Relaxed structures: In0.3125Ga0.6875As0.75Sb0.25/In0.1875Al0.75Ga0.0625As0.6875Sb0.3125 on InP(001)

Each layer is strained to the substrate's lattice, and an alloy is one quasirandom cell.

A superlattice of the two layers (Al17As36Ga17In14Sb12), relaxed in r2SCAN:
96
Lattice="8.3226 0 0 0 8.3226 0 0 0 35.444" pbc="T T T"
Ga 4.148 8.319 0.59
Ga 0.057 4.194 0.702
Ga 4.097 4.152 0.688
In 8.306 8.283 0.68
As 2.207 0.003 2.054
As 2.09 4.153 2.1
As 6.086 8.261 2.116
Sb 6.223 4.216 2.217
In 2.205 6.271 3.632
In 2.128 2.04 3.686
Ga 6.082 6.378 3.685
In 6.196 1.94 3.795
Sb 8.232 6.401 5.156
As 0.028 1.893 5.257
As 4.225 6.303 5.301
As 4.135 2.047 5.386
In 8.305 4.083 6.627
Ga 4.181 4.191 6.618
Ga 4.161 0.003 6.807
Ga 0.003 0.049 6.867
As 2.091 0.008 8.219
As 6.235 0.023 8.242
Sb 2.177 4.177 8.267
Sb 6.146 4.161 8.296
Ga 2.122 1.973 9.707
Ga 6.209 1.986 9.734
Ga 2.107 6.372 9.701
Ga 6.219 6.357 9.719
As 0.007 2.104 11.044
As 0.017 6.235 11.031
As 4.162 1.995 11.128
As 4.147 6.336 11.122
Ga 0.075 4.179 12.398
Ga 4.09 4.157 12.354
Ga 4.173 0.011 12.617
In 8.294 8.319 12.634
As 2.113 4.137 13.796
Sb 6.21 4.236 13.874
As 2.187 0.046 14.029
As 6.121 8.263 14.133
In 2.213 6.188 15.425
Ga 6.107 6.254 15.532
In 6.206 2.096 15.623
In 2.131 2.159 15.563
Sb 8.264 6.126 16.981
As 0.016 2.222 17.121
As 4.222 6.199 17.118
As 4.161 2.121 17.247
In 8.279 0.059 18.549
Al 4.232 8.294 18.467
Al 4.177 4.187 18.608
Al 0.007 4.109 18.669
As 2.107 4.154 20.049
As 6.236 4.233 19.994
As 6.13 8.226 19.996
Sb 2.2 0.007 20.119
Al 6.229 6.241 21.436
In 6.197 2.056 21.481
Al 2.092 6.125 21.533
Ga 2.13 2.18 21.578
As 8.305 6.242 22.835
As 0.067 2.072 22.949
As 4.181 6.228 22.867
As 4.102 2.082 23.064
Al 8.258 4.186 24.224
Al 4.245 4.218 24.284
Al 0.026 8.287 24.282
Al 4.141 8.252 24.337
As 6.267 4.277 25.635
As 6.267 8.204 25.642
As 2.058 8.266 25.744
Sb 2.076 4.182 25.767
In 6.225 2.095 27.075
Al 6.327 6.222 27.145
Al 2.097 1.952 27.184
Al 1.983 6.333 27.282
As 8.285 6.149 28.661
Sb 4.188 6.259 28.729
Sb 0.049 2.16 28.78
Sb 4.117 2.06 28.856
Al 0.022 4.298 30.309
In 8.219 8.195 30.284
Al 4.129 4.207 30.378
Al 4.278 8.277 30.399
As 6.246 4.294 31.666
As 2.068 4.211 31.785
As 6.18 8.204 31.903
Sb 2.133 8.303 31.904
In 6.248 2.162 33.216
Ga 2.069 2.208 33.284
Al 2.096 6.119 33.344
Al 6.209 6.166 33.271
As 8.305 6.117 34.618
As 4.083 2.128 34.718
As 0.073 2.198 34.72
As 4.162 6.183 34.702
